Relaxed structures: amorphous Hf61Al27Zr12 oxide

A learned potential made each cell by melting and quenching, and DFT then relaxed it at 0 K.

A cell of the glass, with its volume free (Al10Hf22O67Zr4), relaxed in r2SCAN+rVV10:
103
Lattice="10.6364 0 0 0 10.6364 0 0 0 10.6364" pbc="T T T"
O 7.516 9.679 0.093
O 10.276 3.51 0.193
O 2.45 0.7 0.254
O 10.447 9.987 0.497
O 0.519 6.062 0.678
Hf 3.422 2.392 0.871
O 6.514 7.417 0.893
O 7.856 2.045 1.02
Hf 6.519 3.794 0.996
Hf 9.19 8.63 0.978
Hf 6.546 0.482 1.098
Hf 2.441 5.861 1.103
O 4.816 9.997 1.227
O 8.849 6.547 1.506
Al 4.932 8.203 1.51
O 5.32 2.229 1.729
O 2.578 3.99 1.749
Hf 9.598 2.72 1.995
O 3.428 7.362 1.973
O 5.639 5.232 2.187
O 8.035 4.246 2.339
O 10.592 8.041 2.517
O 0.693 1.913 2.578
Al 10.455 6.205 2.566
Hf 7.222 6.817 2.826
O 8.169 8.94 2.792
O 3.218 1.721 2.912
O 10.419 4.344 2.999
O 6.325 0.436 3.11
O 1.592 6.02 3.062
O 5.651 8.151 3.168
Al 4.953 1.584 3.444
O 2.813 9.555 3.613
Zr 1.712 3.731 3.666
Al 5.271 4.627 3.789
Hf 1.713 0.549 3.872
O 9.183 6.35 3.926
Zr 2.635 7.64 3.931
O 8.944 2.32 3.961
O 10.41 10.409 4.105
O 5.834 2.993 4.158
O 3.648 4.26 4.284
Hf 9.61 8.408 4.329
Hf 6.569 9.581 4.421
Zr 8.448 4.272 4.503
O 6.66 5.546 4.48
Al 9.399 0.965 4.939
O 7.525 7.854 4.917
O 4.563 0.915 5.089
O 1.565 2.24 5.078
O 4.026 6.698 5.083
O 0.912 7.923 5.068
O 1.601 4.952 5.416
O 7.995 0.029 5.51
Al 3.358 5.165 5.86
O 5.401 8.868 5.87
O 1.964 10.556 5.991
O 7.391 3.365 6.146
O 9.546 4.62 6.116
Zr 5.998 6.868 6.128
Hf 5.367 2.716 6.178
O 5.084 4.87 6.437
O 9.555 8.722 6.387
O 10.174 1.146 6.516
Hf 4.113 10.251 6.693
O 2.946 8.397 6.923
Hf 0.971 8.877 6.897
Hf 1.653 1.701 7.131
O 3.447 3.014 7.058
Hf 0.551 5.248 7.074
O 5.689 0.98 7.223
O 7.776 6.31 7.301
O 2.8 5.688 7.546
Hf 8.821 10.627 7.557
Hf 7.904 4.37 7.819
O 0.193 7.107 7.782
O 0.911 3.48 7.866
Al 9.023 7.658 7.866
O 7.686 8.946 8.058
O 3.087 0.589 8.175
O 5.41 6.859 8.208
O 5.935 3.35 8.26
O 4.933 9.37 8.432
O 10.472 9.735 8.42
O 8.036 1.494 8.589
O 9.689 4.914 8.613
Al 6.317 1.653 8.688
Hf 3.93 4.237 8.732
Hf 3.489 7.489 8.654
O 0.663 1.319 9.044
O 2.175 9.021 9.463
Al 0.737 2.961 9.562
Hf 6.517 8.147 9.551
O 8.772 7.376 9.718
O 2.472 3.259 9.83
Al 0.918 10.378 9.847
O 3.249 5.89 9.926
O 7.544 4.576 10.028
Hf 3.865 10.189 10.001
O 5.406 1.062 10.056
O 4.511 8.156 10.357
O 4.778 3.774 10.532
Hf 9.354 5.447 10.491

A cell of the glass, with its volume free (Al8Hf21O64Zr5), relaxed in r2SCAN+rVV10:
98
Lattice="10.5639 0 0 0 10.5639 0 0 0 10.5639" pbc="T T T"
Al 0.365 4.831 0.067
O 8.691 6.812 0.094
Zr 5.432 9.334 0.151
Hf 7.865 4.936 0.566
O 0.791 6.505 0.648
O 1.681 3.869 0.653
O 0.593 9.729 0.708
O 8.862 1.716 0.787
O 4.609 2.446 0.925
O 3.981 5.184 1.038
O 3.718 10.039 0.992
O 6.86 10.511 1.075
Hf 9.23 10.411 1.409
O 9.782 4.743 1.511
O 5.762 7.713 1.512
O 2.27 1.321 1.617
O 2.833 7.753 1.609
Hf 6.633 1.829 1.84
Zr 9.979 7.035 1.95
Zr 2.647 3.207 2.233
O 6.979 3.831 2.209
O 8.664 8.635 2.226
Hf 2.015 9.82 2.163
O 7.945 6.146 2.436
Hf 4.253 6.602 2.402
Al 7.188 7.73 2.493
O 0.071 0.251 2.982
Al 10.279 4.278 3.133
O 8.278 1.004 3.166
O 0.79 2.936 3.216
O 0.844 8.35 3.231
O 5.676 1.036 3.456
O 2.848 5.25 3.542
O 0.12 5.89 3.584
Al 9.931 1.791 3.78
O 5.513 5.835 3.841
O 6.504 8.438 3.887
Hf 7.335 4.766 4.015
O 3.742 2.861 4.085
O 9.013 3.483 4.058
O 2.464 10.372 4.128
O 3.614 7.657 4.235
Hf 1.731 6.82 4.414
Hf 7.19 10.296 4.481
Hf 3.975 0.943 4.83
O 9.01 9.29 4.924
Hf 0.35 9.77 4.911
O 7.993 6.261 5.1
Zr 4.186 4.677 5.157
O 6.149 3.721 5.281
O 10.506 1.253 5.384
Hf 5.273 7.845 5.416
O 5.16 9.948 5.382
O 0.335 7.766 5.667
O 7.492 0.908 5.973
O 2.271 6.162 6.25
Hf 8.698 7.563 6.329
O 7.088 8.834 6.373
O 2.786 1.405 6.537
O 5.171 6.077 6.471
O 5.139 1.41 6.639
Hf 6.872 2.584 6.809
O 3.363 3.865 6.754
O 0.819 9.904 6.949
O 9.949 5.835 7.094
Hf 0.896 1.379 7.18
O 4.748 8.423 7.334
Al 4.017 2.402 7.53
Hf 0.938 7.051 7.504
Hf 5.949 10.159 7.513
O 8.587 3.241 7.565
O 0.866 3.409 7.669
Al 9.914 4.327 7.913
O 7.578 6.837 7.999
O 9.761 8.198 8.144
O 5.53 3.343 8.162
Al 2.421 4.321 8.205
Hf 5.536 6.814 8.395
O 7.122 1.084 8.453
O 9.997 0.991 8.618
O 3.794 5.425 8.931
O 1.278 5.484 9.005
O 1.819 0.577 9.103
O 3.255 2.86 9.119
O 1.713 8.121 9.057
O 6.653 8.78 9.143
O 4.728 0.176 9.241
Hf 0.299 9.715 9.172
Al 8.323 7.97 9.316
Hf 8.507 2.069 9.403
O 9.502 4.19 9.687
O 4.38 7.74 9.872
O 6.268 5.581 10.042
Hf 5.005 3.964 10.056
O 9.012 9.507 10.117
Hf 3.246 1.092 10.341
Zr 2.69 6.762 10.272
O 6.944 3.136 10.416

A cell of the glass, with its volume free (Al10Hf21O65Zr4), relaxed in r2SCAN+rVV10:
100
Lattice="10.5889 0 0 0 10.5889 0 0 0 10.5889" pbc="T T T"
O 1.699 7.371 0.419
O 10.459 8.818 0.354
Hf 1.007 0.121 0.533
O 4.818 1.554 0.549
O 3.012 10.04 0.479
Zr 8.543 9.399 0.756
O 6.446 6.059 0.859
Hf 8.696 2.07 1.022
O 6.982 3.562 0.975
Al 5.391 4.66 1.157
O 3.766 5.676 1.178
Hf 8.298 5.241 1.349
Hf 5.52 7.802 1.308
O 9.856 6.505 1.409
O 1.479 3.983 1.536
Al 4.11 0.371 1.611
O 7.351 8.201 2.045
O 0.101 1.419 2.087
O 7.865 0.624 2.208
O 9.268 3.638 2.245
O 5.221 9.697 2.159
Hf 0.632 7.794 2.264
O 1.346 9.751 2.422
O 9.602 9.057 2.815
O 5.199 4.469 2.923
O 4.574 7.414 2.948
O 3.507 1.178 3.01
Zr 0.584 3.265 3.144
Hf 3.432 5.672 3.188
O 7.697 5.629 3.3
O 2.042 7.12 3.517
Hf 8.256 7.663 3.822
Al 5.107 8.991 3.805
Al 6.645 4.324 3.938
Hf 0.224 10.526 3.917
O 2.255 4.287 4.089
Zr 7.535 0.788 4.173
O 10.079 6.871 4.161
O 1.328 1.719 4.527
Al 3.158 1.617 4.618
O 6.832 2.639 4.567
O 6.308 7.884 4.696
O 5.864 10.438 4.731
O 9.459 1.324 4.765
O 3.683 9.265 4.781
O 10.33 4.088 4.895
O 8.402 9.507 4.933
O 3.962 6.143 5.139
O 4.067 3.027 5.336
O 0.869 9.197 5.353
O 6.423 4.818 5.599
Hf 2.639 7.789 5.592
Hf 10.112 5.918 5.981
Hf 2.814 4.495 6.097
O 8.234 7.025 6.061
O 3.373 0.779 6.186
O 1.497 6.062 6.173
Hf 5.837 6.632 6.237
Hf 10.48 2.492 6.275
Hf 5.701 3.068 6.535
Al 8.148 8.741 6.483
Hf 4.845 10.034 6.517
O 4.45 8.027 6.783
O 0.8 0.797 7.078
O 6.352 1.104 7.064
O 1.735 3.128 7.099
O 4.481 4.906 7.248
O 9.75 4.371 7.273
Hf 0.527 9.401 7.41
O 2.212 8.35 7.516
O 6.72 9.12 7.457
O 9.021 1.966 7.586
O 9.133 9.731 7.551
O 10.333 7.36 7.883
Zr 2.548 1.315 8.138
O 4.33 2.414 8.165
O 6.709 3.753 8.172
Hf 7.811 0.467 8.323
O 6.256 6.64 8.295
O 4.004 10.318 8.405
Hf 8.628 3.694 8.747
Al 4.896 5.614 8.81
Al 6.713 8.253 9.096
O 1.432 10.051 9.145
O 3.492 6.596 9.225
Hf 3.18 8.75 9.366
O 7.589 1.957 9.746
Hf 5.599 2.522 9.724
O 1.146 5.105 9.767
Hf 10.196 6.888 9.845
O 8.824 5.373 9.878
O 8.293 7.858 9.933
O 7.124 9.966 9.884
O 1.73 1.937 10.034
O 5.138 8.361 10.017
O 4.878 4.35 10.057
O 9.887 3.072 10.258
Al 0.982 3.494 10.501
Al 2.525 5.917 10.518
O 9.535 0.466 10.575

A cell of the glass, with its volume free (Al10Hf22O67Zr4), relaxed in r2SCAN+rVV10:
103
Lattice="10.568 0 0 0 10.568 0 0 0 10.568" pbc="T T T"
O 8.217 1.959 0.097
Hf 9.658 3.481 0.094
Hf 1.461 9.354 0.22
O 6.622 4.402 0.296
O 8.407 7.417 0.379
O 0.822 7.475 0.596
Al 7.223 8.785 0.567
O 9.93 5.434 0.736
Hf 4.436 7.68 0.837
O 1.203 3.604 0.859
O 5.392 1.304 1.024
Hf 9.325 0.231 1.421
Hf 1.491 5.582 1.462
O 3.005 9.11 1.545
Hf 6.802 2.769 1.576
Hf 7.685 5.851 1.631
O 3.497 6.043 1.562
O 6.263 7.378 1.583
O 2.919 1.343 1.727
O 8.524 3.829 1.961
O 0.355 9.582 2.038
O 7.627 9.638 2.085
O 10.359 1.879 2.178
Al 4.439 0.945 2.662
O 8.096 1.46 2.717
O 6.142 4.896 2.793
Hf 1.608 2.427 2.89
O 2.521 4.311 3.063
O 5.826 2.011 3.248
O 1.125 6.644 3.237
Zr 1.849 8.637 3.324
Al 9.217 2.747 3.484
Hf 4.203 5.621 3.472
O 8.318 6.374 3.482
O 3.727 7.635 3.471
O 5.139 10.056 3.507
O 0.088 3.845 3.622
Hf 7.091 0.033 3.832
O 1.259 0.837 4.212
O 3.632 1.685 4.181
O 8.996 9.898 4.181
O 8.027 3.538 4.613
Zr 1.051 5.165 4.736
Zr 9.033 7.904 4.718
Hf 6.953 5.233 4.83
O 5.48 6.646 4.806
O 0.392 8.683 4.832
Al 5.238 2.326 4.864
O 5.104 4.092 4.919
O 2.849 9.46 4.903
Al 10.408 0.075 5.019
O 9.494 1.626 5.126
Hf 4.716 8.566 5.068
O 2.998 5.649 5.22
O 6.804 8.964 5.212
O 6.598 1.331 5.621
O 1.815 3.359 5.622
Hf 2.688 0.782 5.793
O 10.428 6.406 5.9
O 7.898 6.656 5.973
Hf 3.628 4.118 6.398
O 4.405 2.235 6.518
Hf 8.289 2.553 6.516
O 0.802 10.335 6.584
O 4.369 10.332 6.624
O 9.097 8.689 6.705
O 9.963 3.862 6.767
O 7.283 4.429 6.883
Zr 0.583 8.211 7.088
Hf 7.159 8.316 7.213
Al 5.691 1.06 7.28
Al 0.984 3.281 7.274
O 2.4 7.492 7.274
O 5.101 8.014 7.262
Hf 9.048 5.596 7.428
O 1.892 1.746 7.476
O 4.727 5.074 7.728
O 2.158 4.53 7.862
O 9.255 1.169 7.979
O 6.787 10.148 7.952
O 6.946 2.122 8.104
O 7.412 6.687 8.446
Hf 0.541 0.637 8.53
Hf 3.3 6.335 8.644
O 10.239 6.751 8.561
Hf 4.444 9.446 8.63
O 4.909 0.842 8.889
Hf 6.398 5.039 8.942
O 0.536 9.174 8.893
Al 7.828 0.802 9.085
O 0.497 2.983 9.094
O 8.655 4.447 9.165
O 2.634 0.034 9.518
Al 1.946 3.882 9.706
O 3.206 8.138 9.713
O 3.553 3.269 9.835
O 4.996 6.329 9.835
O 2.043 5.602 10.043
Al 9.964 6.922 10.293
O 5.625 9.039 10.264
O 8.243 10.044 10.252
Hf 3.8 1.475 10.38
O 0.228 0.52 10.536

A cell of the glass, with its volume free (Al10Hf22O67Zr4), relaxed in r2SCAN+rVV10:
103
Lattice="10.5594 0 0 0 10.5594 0 0 0 10.5594" pbc="T T T"
O 2.076 1.359 0.074
O 5.39 5.057 0.134
Al 4.389 6.5 0.098
Hf 1.329 8.193 0.089
Hf 5.969 9.709 0.145
O 2.707 4.417 0.178
Hf 9.141 9.977 0.312
O 8.099 6.144 0.594
O 4.531 2.448 0.731
O 5.292 7.914 0.762
Al 2.905 0.038 0.872
Al 2.749 2.775 0.943
O 10.004 8.158 1.041
Hf 9.639 3.265 1.115
O 3.01 7.009 1.211
O 7.39 9.404 1.522
O 1.098 3.369 1.626
O 4.561 10.423 1.575
O 1.789 9.534 1.697
Hf 6.664 4.919 1.76
Hf 1.595 5.509 1.84
O 7.875 3.288 2.025
Al 9.083 6.776 1.986
O 10.098 5.22 2.288
O 9.475 10.47 2.301
O 2.876 1.83 2.591
O 5.274 6.137 2.65
Hf 4.386 7.996 2.704
Zr 4.961 1.622 2.852
O 5.447 3.605 2.942
O 9.895 2.43 3.013
O 6.895 0.966 3.13
O 7.922 5.802 3.105
O 1.12 7.164 3.08
Hf 0.397 9.394 3.109
O 2.582 4.5 3.35
O 9.172 8.07 3.402
Al 8.343 1.861 3.634
Hf 7.643 9.603 3.559
Hf 1.241 2.721 3.696
Al 9.063 4.619 3.943
O 5.647 9.057 3.854
O 2.706 9.148 4.094
O 0.874 0.658 4.153
Hf 4.436 4.864 4.217
O 3.799 6.867 4.298
O 4.462 0.606 4.572
O 7.988 3.256 4.68
O 8.735 0.441 4.806
O 0.087 4.022 4.825
Hf 2.011 7.404 4.896
O 0.318 8.905 5.18
Zr 2.562 0.356 5.289
Hf 9.23 7.483 5.415
O 7.52 8.457 5.354
O 2.348 2.397 5.508
O 4.989 3.128 5.525
O 8.79 5.543 5.505
O 5.934 5.548 5.587
Al 5.187 9.699 5.564
O 3.345 5.026 6.032
O 0.509 6.498 5.974
Hf 6.762 3.806 6.159
Hf 9.909 10.466 6.392
O 5.257 8.152 6.648
O 6.433 10.45 6.628
O 3.718 10.055 6.676
Hf 10.236 4.566 6.755
O 2.756 7.4 6.819
O 1.227 0.298 7.15
Hf 3.365 3.26 7.088
Zr 4.671 6.242 7.068
O 9.177 8.726 7.101
O 6.849 2.272 7.546
O 10.25 2.636 7.506
O 8.318 4.27 7.602
Hf 7.114 8.678 7.606
Al 1.062 6.813 7.67
O 1.472 5.102 7.881
Al 5.817 0.809 8.041
O 4.971 4.373 8.024
O 9.856 6.309 8.128
O 9.246 0.531 8.169
O 4.414 1.874 8.243
O 6.94 6.727 8.173
Hf 3.48 8.788 8.231
O 1.985 2.876 8.632
Zr 8.528 2.411 8.69
O 1.48 8.151 8.669
O 5.382 9.628 8.741
Hf 0.794 1.222 8.929
O 4.109 6.961 8.986
Hf 8.303 5.665 9.188
Al 1.331 4.519 9.545
O 7.738 9.185 9.572
Hf 5.483 3.139 9.678
O 6.501 1.169 9.768
O 10.11 4.055 9.815
O 7.457 3.764 9.964
O 0.362 9.974 9.977
O 3.091 9.444 10.095
O 9.523 1.576 10.48
O 0.928 6.156 10.517
